Relaxed surfaces of TmPt2B (P6222)

Miller indices refer to the conventional cell with roughly a = 5.3 Å, c = 7.9 Å. A slab's termination, or an adsorbate's site, needn't be the most stable one. Unless it was free, the lattice is the bulk crystal's, which may come from another functional.

A (10-10) slab (18 B, 36 Pt and 18 Tm atoms), relaxed in r2SCAN with the first 28 atoms held:
72
Lattice="9.5202 0 0 3.6987 8.7724 0 0 0 28.9767" pbc="T T F"
Pt 2.868 0.461 12.209
Pt 8.856 1.001 12.209
Pt 9.477 4.847 12.209
Pt 5.945 5.387 12.209
Tm 5.862 0.731 12.903
B 9.166 2.924 12.903
Tm 2.951 5.117 12.903
B 6.256 7.31 12.903
Pt 1.539 2.463 13.596
Pt 7.274 3.385 13.596
Pt 8.148 6.85 13.596
Pt 4.363 7.771 13.596
Pt 4.406 2.924 14.29
Pt 11.016 7.31 14.29
Tm 2.931 0.366 15.182
Tm 8.793 1.097 15.182
B 6.236 2.559 15.182
B 2.577 3.29 15.182
Tm 9.54 4.752 15.182
Tm 5.882 5.483 15.182
B 3.325 6.945 15.182
B 9.186 7.676 15.182
Pt 5.862 0.731 16.074
Pt 2.951 5.117 16.074
Pt 1.412 2.654 16.768
Pt 7.4 3.194 16.768
Pt 8.022 7.04 16.768
Pt 4.49 7.581 16.768
Pt 1.623 2.714 7.994
Pt 4.278 7.52 7.995
B 1.102 0.731 8.267
Tm 4.371 2.927 8.5
B 7.713 5.113 8.541
Tm 11.05 7.308 8.503
Pt 3.03 0.34 8.938
Pt 9.576 4.692 8.915
Pt 5.849 5.542 8.908
Pt 8.7 1.121 8.952
Pt 5.86 0.732 9.726
Pt 2.952 5.117 9.722
B 7.711 0.425 10.59
B 4.004 1.035 10.585
Tm 1.469 2.569 10.633
Tm 7.39 3.257 10.561
B 4.84 4.776 10.565
B 10.587 5.46 10.569
Tm 8.027 6.977 10.559
Tm 4.436 7.661 10.633
Pt 4.41 2.922 11.466
Pt 11.012 7.313 11.476
B 1.08 0.73 17.47
Tm 4.406 2.924 17.481
B 7.734 5.118 17.47
Tm 11.016 7.312 17.479
Pt 3.042 0.313 18.059
Pt 5.772 5.535 18.06
Pt 8.804 1.39 18.319
Pt 9.529 4.457 18.321
Pt 5.918 0.798 18.966
Pt 2.895 5.053 18.964
B 7.842 0.401 19.738
Tm 1.65 2.423 19.701
Tm 7.163 3.424 19.702
B 10.491 5.45 19.736
Tm 8.129 6.953 19.689
Tm 4.382 7.669 19.689
B 3.979 1.013 19.8
B 4.834 4.833 19.799
Pt 11.018 7.311 20.327
Pt 4.405 2.924 20.458
Pt 2.814 0.002 21.135
Pt 5.999 5.846 21.133

A (10-10) slab (9 B, 18 Pt and 9 Tm atoms), relaxed in r2SCAN with the first 12 atoms held:
36
Lattice="5.2641 0 0 0 7.9324 0 0 0 28.2829" pbc="T T F"
Pt 4.062 0 12.209
Pt 1.202 2.644 12.209
B 2.632 1.322 12.903
Tm 2.632 5.288 12.903
Pt 1.202 0 13.596
Pt 4.062 2.644 13.596
Pt 0 5.288 14.29
Tm 3.948 0 15.182
Tm 1.316 2.644 15.182
B 3.948 3.966 15.182
B 1.316 6.61 15.182
Pt 2.632 5.288 16.074
Pt 3.904 2.827 7.987
Pt 1.36 7.749 7.987
B 0 1.322 8.24
Tm 0 5.288 8.442
Pt 1.388 2.734 8.846
Pt 3.877 7.842 8.846
Pt 2.632 5.288 9.729
Tm 3.907 2.646 10.619
B 1.318 3.889 10.552
B 3.946 6.687 10.552
Tm 1.357 7.93 10.619
Pt 0 5.288 11.464
Pt 3.856 2.661 16.758
Pt 1.408 7.916 16.758
B 0 1.322 17.44
Tm 0 5.288 17.446
Pt 3.729 0.144 18.279
Pt 1.535 2.5 18.279
Pt 2.632 5.288 19.037
Tm 4.06 2.741 19.601
Tm 1.204 7.835 19.601
B 1.28 3.819 19.744
B 3.984 6.757 19.744
Pt 0 5.288 20.308

A (11-20) slab (12 B, 24 Pt and 12 Tm atoms), relaxed in r2SCAN with the first 24 atoms held:
48
Lattice="7.9324 0 0 0 9.1178 0 0 0 24.6266" pbc="T T F"
Pt 2.644 0.694 10.282
Pt 5.288 8.424 10.282
B 1.322 2.279 10.396
Tm 5.288 2.279 10.396
Tm 2.644 6.838 10.396
B 6.61 6.838 10.396
Pt 2.644 3.865 10.511
Pt 5.288 5.253 10.511
Tm 0 0 11.712
B 3.966 0 11.712
Pt 0 3.171 11.712
Pt 0 5.946 11.712
Pt 5.288 3.865 12.914
Pt 2.644 5.253 12.914
Tm 2.644 2.279 13.028
B 6.61 2.279 13.028
B 1.322 6.838 13.028
Tm 5.288 6.838 13.028
Pt 5.288 0.694 13.143
Pt 2.644 8.424 13.143
Pt 0 1.388 14.345
Tm 0 4.559 14.345
B 3.966 4.559 14.345
Pt 0 7.73 14.345
Pt 5.282 3.804 7.703
Pt 2.651 5.314 7.703
Tm 2.689 2.305 7.872
B 6.641 2.305 7.87
B 1.291 6.813 7.87
Tm 5.243 6.813 7.872
Pt 5.162 0.865 8.028
Pt 2.771 8.253 8.028
Pt 0.144 1.368 8.89
Pt 7.788 7.749 8.89
Tm 0 4.559 9.033
B 3.966 4.559 9.066
Pt 2.453 0.635 15.64
Tm 5.251 2.374 15.642
Tm 2.681 6.744 15.642
Pt 5.479 8.483 15.64
B 1.207 2.363 15.759
Pt 2.713 3.769 15.768
Pt 5.219 5.349 15.768
B 6.726 6.755 15.759
B 3.966 0 16.664
Tm 0 0 16.847
Pt 7.657 3.218 16.804
Pt 0.276 5.899 16.804

A (11-21) slab (15 B, 30 Pt and 15 Tm atoms), relaxed in r2SCAN with the first 19 atoms held:
60
Lattice="9.1178 0 0 4.5589 8.3577 0 0 0 27.3744" pbc="T T F"
Pt 9.812 2.983 11.705
Tm 6.838 2.947 11.814
Pt 3.865 2.911 11.922
B 11.397 4.202 12.23
B 9.118 1.278 12.646
B 6.838 6.711 13.063
Pt 8.424 8.002 13.37
Tm 11.397 7.966 13.479
Pt 5.253 7.93 13.588
Pt 3.171 5.042 13.895
Pt 5.946 5.042 13.895
Tm 9.118 5.042 13.895
Pt 5.253 2.154 14.203
Tm 2.279 2.118 14.312
Pt 8.424 2.082 14.42
B 6.838 3.373 14.728
B 4.559 0.449 15.144
B 11.397 5.882 15.561
Pt 12.983 7.173 15.869
B 9.116 2.852 7.881
B 6.923 8.283 8.239
Pt 3.876 1.235 8.453
Pt 0.802 1.231 8.604
Tm 6.831 1.293 8.563
Pt 12.213 6.519 8.908
Pt 5.805 6.731 8.85
Tm 9.111 6.668 8.943
Pt 5.312 3.806 9.204
Tm 2.359 3.743 9.309
Pt 8.429 3.832 9.415
B 6.81 5.163 9.635
B 4.634 2.121 10.146
B 11.429 7.51 10.479
Pt 8.404 0.512 10.848
Tm 2.275 0.423 11.011
Pt 5.292 0.385 11.11
Tm 4.545 5.877 11.355
Pt 7.729 5.875 11.398
Pt 10.497 5.885 11.426
Tm 6.853 7.072 15.99
Pt 9.809 7.094 16.067
Tm 4.527 4.195 16.442
Pt 7.694 4.208 16.424
Pt 10.473 4.203 16.362
Pt 9.823 1.325 16.684
Tm 6.784 1.28 16.789
Pt 3.782 1.207 16.904
B 2.285 2.585 17.302
B 4.625 7.94 17.659
B 6.864 4.973 18.248
Pt 8.409 6.371 18.321
Tm 11.456 6.295 18.456
Pt 5.301 6.269 18.626
Tm 9.08 3.35 18.812
Pt 5.843 3.322 18.893
Pt 3.08 3.516 18.899
Pt 5.356 0.305 18.99
Tm 2.27 0.39 19.175
Pt 8.394 0.45 19.354
B 6.794 1.665 19.519

A (10-11) slab (18 B, 36 Pt and 18 Tm atoms), relaxed in r2SCAN:
72
Lattice="5.2641 0 0 0 18.2983 0 0 0 27.1578" pbc="T T F"
Tm 2.675 4.676 7.911
Tm 1.204 1.131 8.446
Pt 4.08 7.036 8.451
Tm 3.905 10.221 8.526
Pt 1.644 16.646 8.499
Pt 0.002 3.859 8.809
B 4.004 2.284 8.88
B 1.444 11.324 9.019
Pt 2.569 12.998 9.055
Pt 1.196 6.521 9.468
B 5.251 17.143 9.52
Pt 3.826 0.373 9.555
B 2.662 7.972 9.555
Pt 1.199 9.443 9.656
Pt 3.822 15.659 9.655
Pt 2.593 2.986 10.296
B 1.285 4.635 10.292
Pt 5.25 12.055 10.317
B 4.049 13.745 10.268
Pt 4.022 8.809 10.926
Tm 1.287 14.921 10.855
Pt 1.353 18.046 10.901
Tm 3.982 5.771 10.966
Tm 5.2 2.306 11.598
Tm 2.606 11.489 11.628
Tm 3.933 17.168 12.21
Pt 1.441 4.915 12.33
Tm 1.308 8.037 12.276
Pt 4.083 14.018 12.351
Pt 2.574 1.674 12.79
Pt 5.233 10.81 12.805
B 1.301 0.041 12.918
B 3.938 9.211 12.955
Pt 3.841 4.256 13.555
B 0.017 5.752 13.579
Pt 3.841 7.249 13.603
Pt 1.229 13.416 13.551
B 2.67 14.901 13.579
Pt 1.229 16.387 13.607
B 3.938 2.293 14.203
B 1.301 11.463 14.24
Pt 5.233 0.694 14.353
Pt 2.574 9.831 14.368
Pt 1.441 6.589 14.828
Pt 4.083 15.785 14.807
Tm 1.308 3.467 14.882
Tm 3.933 12.635 14.948
Tm 2.606 0.015 15.529
Tm 5.2 9.199 15.56
Pt 4.022 2.695 16.232
Tm 3.982 5.733 16.192
Pt 1.353 11.756 16.257
Tm 1.287 14.882 16.303
Pt 5.25 17.747 16.841
B 1.285 6.869 16.866
Pt 2.593 8.518 16.862
B 4.049 16.058 16.89
Pt 1.199 2.061 17.502
Pt 3.822 14.144 17.503
B 2.662 3.532 17.603
Pt 3.826 11.131 17.603
B 5.251 12.66 17.638
Pt 1.196 4.983 17.69
B 1.444 0.18 18.139
Pt 2.569 16.805 18.103
Pt 0.002 7.645 18.349
B 4.004 9.221 18.278
Tm 3.905 1.283 18.632
Pt 4.08 4.468 18.707
Tm 1.204 10.374 18.712
Pt 1.644 13.157 18.659
Tm 2.675 6.828 19.246

A (20-21) slab (15 B, 30 Pt and 15 Tm atoms), relaxed in r2SCAN with the first 22 atoms held:
60
Lattice="5.2641 0 0 2.6321 16.5069 0 0 0 26.0157" pbc="T T F"
Pt 4.062 15.439 11
B 1.316 5.724 11.301
Pt 3.834 1.474 11.73
Tm 3.948 6.994 11.666
Pt 2.632 4.207 11.793
B 5.264 0.012 12.032
Pt 5.264 12.323 12.27
Pt 6.466 15.056 12.333
Tm 6.58 9.536 12.397
B 3.948 10.806 12.762
Pt 1.43 1.091 13.064
Tm 5.264 3.824 13.127
Pt 1.43 6.556 13.19
B 6.58 13.348 13.492
Pt 3.834 9.098 13.921
Tm 3.948 14.618 13.857
Pt 2.632 11.831 13.984
B 5.264 7.635 14.222
Pt 2.632 3.44 14.461
Pt 3.834 6.173 14.524
Tm 3.948 0.653 14.587
B 1.316 1.923 14.953
B 2.478 1.413 7.883
Pt 2.528 13.597 8.142
Pt 3.803 16.484 8.14
Tm 3.922 10.77 8.256
B 6.696 11.929 8.478
Pt 3.955 2.46 8.569
Tm 2.632 5.071 8.883
Pt 4.046 7.521 8.943
B 4.004 14.65 9.068
Tm 6.542 15.932 9.428
Pt 6.49 10.253 9.537
Pt 5.243 13.019 9.519
B 2.676 8.771 9.746
Pt 5.248 4.707 10.058
Pt 1.184 7.374 10.064
Tm 1.259 1.942 10.23
B 3.96 3.157 10.523
Pt 4.027 9.942 10.887
Tm 2.628 12.743 10.95
Pt 1.453 8.752 15.182
Tm 5.276 11.416 15.3
Pt 6.646 14.208 15.366
B 3.923 4.52 15.79
Tm 1.219 5.677 15.989
Pt 1.181 0.273 16.203
Pt 5.212 2.951 16.177
B 5.274 15.349 16.516
Pt 2.634 11.015 16.723
Pt 3.85 13.841 16.696
Tm 4.045 8.244 16.799
B 6.643 9.342 17.178
Pt 4.02 0.11 17.295
Tm 2.597 2.564 17.346
Pt 3.478 5.371 17.597
B 4.04 12.151 17.768
Pt 1.635 7.492 18.007
Tm 6.551 13.371 18.001
Pt 5.382 10.707 18.13

A (0001) slab (12 B, 24 Pt and 12 Tm atoms), relaxed in r2SCAN with the first 18 atoms held:
48
Lattice="5.2641 0 0 0 9.1178 0 0 0 31.1649" pbc="T T F"
B 1.316 2.279 12.938
B 3.948 6.838 12.938
Tm 2.632 0 14.26
Pt 0 1.388 14.26
Pt 2.632 3.171 14.26
Tm 0 4.559 14.26
Pt 2.632 5.946 14.26
Pt 0 7.73 14.26
B 3.948 2.279 15.582
B 1.316 6.838 15.582
Pt 4.062 0.694 16.905
Tm 1.316 2.279 16.905
Pt 3.834 3.865 16.905
Pt 1.43 5.253 16.905
Tm 3.948 6.838 16.905
Pt 1.202 8.424 16.905
B 2.632 0 18.227
B 0 4.559 18.227
B 1.316 6.838 8.038
Pt 4.002 0.908 9.042
Tm 1.316 2.279 9.039
Pt 3.894 3.651 9.042
Pt 1.568 5.202 9.044
Tm 3.948 6.838 9.033
Pt 1.064 8.474 9.044
B 2.642 0.005 10.237
B 5.254 4.554 10.237
Pt 1.224 0.682 11.63
Tm 3.948 2.279 11.566
Pt 1.408 3.876 11.63
Pt 3.853 5.264 11.604
Tm 1.316 6.838 11.623
Pt 4.044 8.413 11.604
Pt 1.211 0.712 19.544
Tm 3.948 2.279 19.541
Pt 1.422 3.847 19.544
Pt 3.845 5.265 19.55
Tm 1.316 6.838 19.603
Pt 4.051 8.412 19.55
B 1.316 2.279 20.907
B 3.948 6.838 20.947
Pt 5.251 1.246 22.126
Pt 2.645 3.312 22.126
Tm 5.213 4.616 22.13
Pt 2.469 6.101 22.12
Pt 0.163 7.576 22.12
Tm 2.683 9.061 22.13
B 3.948 2.279 23.117

A (11-22) slab (15 B, 30 Pt and 15 Tm atoms), relaxed in r2SCAN:
60
Lattice="9.1178 0 0 0 9.5202 0 0 0 24.9939" pbc="T T F"
Pt 0.582 3.883 7.936
Tm 6.867 3.868 7.899
B 2.31 8.427 7.932
Pt 4.003 3.831 8.048
B 0.159 1.915 8.088
B 2.347 4.998 8.113
Pt 7.665 6.57 8.072
Tm 4.537 6.641 8.2
Pt 1.305 6.713 8.191
Pt 3.835 0.148 8.33
Pt 0.706 0.044 8.552
Tm 6.828 9.459 8.554
Pt 5.307 2.212 9.773
Tm 2.305 2.274 9.853
B 6.86 6.963 9.868
Pt 8.319 2.08 9.962
B 4.607 0.318 10.214
Pt 3.084 5.186 10.315
Pt 5.905 5.165 10.368
Tm 9.108 5.204 10.353
Pt 8.411 8.176 10.563
B 6.807 3.326 10.705
Tm 2.267 8.071 10.71
Pt 5.263 7.961 10.802
Pt 0.694 0.843 11.994
Pt 3.868 0.691 12.119
Tm 6.859 0.771 12.133
B 2.298 5.539 12.176
Pt 1.397 3.699 12.497
Tm 4.499 3.699 12.497
Pt 7.734 3.699 12.497
B 0.009 8.459 12.497
B 2.298 1.858 12.818
Tm 6.859 6.627 12.86
Pt 3.868 6.706 12.875
Pt 0.694 6.555 13
Pt 5.263 8.956 14.192
B 6.807 4.071 14.289
Tm 2.267 8.846 14.284
Pt 8.411 8.741 14.431
Pt 5.905 2.232 14.626
Tm 9.108 2.193 14.641
Pt 3.084 2.211 14.679
B 4.607 7.08 14.78
Pt 8.319 5.318 15.032
B 6.86 0.434 15.126
Tm 2.305 5.123 15.141
Pt 5.307 5.185 15.221
Pt 0.706 7.353 16.442
Tm 6.828 7.459 16.439
Pt 3.835 7.249 16.664
Pt 1.305 0.684 16.803
Tm 4.537 0.757 16.794
Pt 7.665 0.828 16.922
B 2.347 2.4 16.881
Pt 4.003 3.566 16.946
B 0.159 5.483 16.906
Pt 0.582 3.514 17.058
Tm 6.867 3.529 17.095
B 2.31 8.49 17.062

A (21-30) slab (18 B, 36 Pt and 18 Tm atoms), relaxed in r2SCAN with the first 27 atoms held:
72
Lattice="7.9324 0 0 0 13.9276 0 0 0 25.3763" pbc="T T F"
Pt 0 4.606 10.684
Pt 5.288 11.397 10.834
Pt 2.644 10.035 11.096
Tm 0 1.492 11.284
B 3.966 1.492 11.284
B 1.322 8.456 11.284
Tm 5.288 8.456 11.284
Pt 2.644 6.877 11.471
Pt 5.288 5.515 11.733
Pt 0 12.306 11.883
Tm 2.644 3.979 12.145
B 6.61 3.979 12.145
Pt 0 9.581 12.407
Pt 5.288 2.444 12.557
Pt 2.644 1.081 12.819
Tm 0 6.466 13.007
B 3.966 6.466 13.007
B 1.322 13.43 13.007
Tm 5.288 13.43 13.007
Pt 2.644 11.852 13.194
Pt 5.288 10.489 13.456
Pt 0 3.352 13.606
Tm 2.644 8.953 13.868
B 6.61 8.953 13.868
Pt 0 0.627 14.13
Pt 5.288 7.418 14.28
Pt 2.644 6.055 14.542
Tm 7.874 5.105 7.935
B 1.361 12.444 7.953
Tm 5.282 12.364 8.009
Pt 2.87 13.805 7.952
Pt 2.683 10.901 8.054
B 4.004 5.567 8.278
Pt 5.332 9.461 8.361
Pt 7.607 2.335 8.663
B 6.787 8.141 8.749
Pt 7.812 13.54 8.747
Tm 2.756 8.059 8.753
Pt 5.634 6.366 8.945
Pt 2.369 5.178 9.245
B 1.255 3.344 9.55
Tm 0.066 10.454 9.544
Tm 5.186 3.432 9.64
B 3.969 10.42 9.564
Pt 2.677 1.902 9.706
Pt 0.227 7.29 9.918
Pt 5.296 0.539 9.983
B 6.679 12.934 10.365
Tm 2.66 12.958 10.477
Tm 5.318 4.5 14.71
Tm 0 11.468 14.743
B 1.227 4.526 14.797
B 3.941 11.426 14.771
Pt 2.502 2.837 14.979
Pt 5.231 1.507 15.27
Pt 7.918 8.346 15.384
Tm 2.671 13.815 15.595
B 6.653 13.923 15.66
Pt 5.242 12.456 15.98
Pt 0.196 5.767 16.093
Tm 7.852 2.437 16.396
B 3.848 2.598 16.419
Tm 5.335 9.468 16.418
Pt 2.795 10.869 16.358
Pt 2.794 7.977 16.479
B 1.309 9.427 16.586
Pt 5.241 6.381 16.791
Pt 0.219 13.325 16.861
B 6.721 4.976 17.233
Tm 2.775 5.072 17.153
Pt 7.799 10.672 17.27
Pt 5.313 3.55 17.43

A (11-23) slab (18 B, 36 Pt and 18 Tm atoms), relaxed in r2SCAN with the first 24 atoms held:
72
Lattice="9.1178 0 0 4.5589 11.1926 0 0 0 25.6408" pbc="T T F"
Pt 9.812 2.9 11.381
Pt 8.424 10.362 11.381
B 9.118 0.954 11.462
Pt 3.865 2.739 11.543
Tm 6.838 2.819 11.462
Pt 5.253 10.201 11.543
Tm 11.397 10.281 11.462
B 2.279 3.756 12.395
Tm 4.559 5.622 12.395
Pt 7.73 5.622 12.395
Pt 10.505 5.622 12.395
B 11.397 7.487 12.395
Pt 5.253 1.043 13.246
Pt 3.865 8.505 13.246
Tm 2.279 0.963 13.327
Tm 6.838 8.424 13.327
B 9.118 10.29 13.327
Pt 8.424 0.882 13.408
Pt 9.812 8.344 13.408
B 6.838 1.9 14.26
Pt 3.171 3.765 14.26
Pt 5.946 3.765 14.26
Tm 9.118 3.765 14.26
B 6.838 5.63 14.26
B 9.202 4.725 7.746
Pt 3.404 2.933 7.86
Pt 9.823 2.874 7.906
Tm 6.869 6.668 7.916
Tm 6.801 2.735 7.983
Pt 4.042 6.606 8.033
Pt 9.692 6.683 7.959
B 11.495 7.715 8.31
Pt 7.701 9.259 8.633
Tm 4.568 9.342 8.708
Pt 10.469 9.387 8.699
B 11.485 11.121 8.783
Pt 8.499 0.987 9.44
B 4.523 2.779 9.521
Pt 5.282 4.705 9.472
Tm 2.354 0.933 9.552
Pt 8.298 4.565 9.643
Tm 2.262 4.743 9.563
Pt 5.35 0.883 9.735
Pt 3.09 7.511 10.511
B 6.85 9.371 10.461
B 6.777 5.636 10.582
Pt 5.897 7.511 10.591
Tm 9.092 7.537 10.582
Pt 8.362 6.718 15.145
Pt 5.269 10.408 15.078
B 4.579 8.467 15.198
Tm 11.356 10.284 15.182
Pt 5.287 6.54 15.319
Tm 11.407 6.506 15.265
Pt 8.41 10.178 15.261
Pt 1.368 1.899 16.02
B 2.297 0.04 16.194
Tm 4.45 1.86 16.165
Pt 7.707 1.974 16.194
B 2.367 3.669 16.266
Pt 3.968 4.766 16.837
Pt 9.677 4.514 16.916
Tm 6.835 4.579 16.922
Pt 9.803 8.343 16.986
Tm 6.816 8.48 16.983
B 9.156 6.437 17.092
Pt 3.834 8.303 17.122
B 6.608 1.376 17.711
Tm 13.654 11.145 17.804
B 11.392 9.301 17.888
Pt 10.199 10.93 17.953
Pt 7.422 10.939 18.075

A (11-20) slab (24 B, 48 Pt and 24 Tm atoms), relaxed in r2SCAN:
96
Lattice="9.1178 0 0 0 15.8649 0 0 0 25.8283" pbc="T T F"
Pt 1.28 0.366 7.907
Tm 4.591 0.125 7.983
Pt 7.649 15.72 7.95
B 4.626 11.853 8.336
Pt 8.367 10.583 8.839
Pt 8.342 2.702 8.909
B 7.035 9.065 8.932
Pt 5.227 10.1 8.877
Tm 2.217 10.703 8.943
Pt 0.792 13.231 8.854
B 6.806 1.335 9.049
Tm 6.878 5.122 9.03
Pt 0.797 5.24 8.957
B 2.316 6.597 9.017
Tm 6.919 13.252 9.021
B 2.156 14.785 8.971
Pt 3.896 13.51 9.064
Tm 2.223 2.679 9.159
Pt 3.771 5.15 9.185
Pt 5.209 2.683 9.271
Pt 3.282 8.141 9.794
Pt 5.988 7.661 9.914
Tm 0.066 7.883 10.114
B 0.016 11.937 10.211
B 9.097 3.917 10.341
Tm 9.078 0.045 10.362
Pt 3.158 0.023 10.485
Pt 5.925 0.092 10.529
B 2.339 9.157 11.343
Pt 3.818 10.647 11.37
Tm 6.764 10.563 11.405
Pt 5.334 5.227 11.475
B 6.853 6.638 11.493
Pt 5.209 13.293 11.478
Tm 2.362 5.278 11.578
Pt 0.736 10.537 11.589
Tm 2.234 13.283 11.608
Pt 3.884 2.61 11.665
Pt 8.432 5.29 11.749
Pt 8.348 13.13 11.729
B 6.835 14.548 11.736
B 2.261 1.351 11.811
Tm 6.852 2.614 11.754
Pt 0.735 2.745 11.89
Pt 1.419 7.913 12.734
Tm 4.587 7.947 12.685
Pt 7.788 7.964 12.756
B 4.503 11.939 12.837
B 4.614 4.006 12.991
Pt 1.33 0.031 13.072
Tm 4.531 0.015 13.143
Pt 7.699 15.845 13.095
Pt 8.382 10.677 13.938
B 6.857 9.283 14.017
Pt 0.77 5.197 14.099
B 2.282 6.615 14.092
Tm 2.266 10.547 14.075
Pt 0.686 13.222 14.08
Pt 8.382 2.605 14.239
Tm 6.884 5.351 14.22
Pt 5.234 10.542 14.163
Tm 6.756 13.21 14.251
B 2.265 14.57 14.335
Tm 2.354 2.631 14.423
Pt 3.908 5.36 14.351
Pt 3.784 13.159 14.353
B 6.779 1.225 14.485
Pt 5.299 2.714 14.458
Pt 3.193 8.025 15.299
Pt 5.96 7.955 15.343
Tm 0.04 7.977 15.466
B 0.02 11.85 15.488
B 9.102 4.005 15.617
Tm 9.052 15.815 15.714
Pt 3.13 15.593 15.915
Pt 5.836 0.208 16.034
Pt 3.909 10.616 16.557
Pt 5.347 13.083 16.644
Tm 6.895 10.611 16.669
Tm 2.198 5.32 16.807
Pt 5.222 5.578 16.765
B 2.312 9.268 16.78
Tm 2.24 13.054 16.798
B 6.802 14.53 16.811
B 2.082 1.132 16.896
Tm 6.901 2.77 16.886
B 6.962 6.852 16.857
Pt 0.775 10.635 16.919
Pt 8.321 13.172 16.872
Pt 3.891 2.168 16.952
Pt 0.751 2.651 16.989
Pt 8.325 5.298 16.975
B 4.491 3.92 17.493
Tm 4.527 8.057 17.845
Pt 1.468 7.787 17.878
Pt 7.838 8.298 17.922
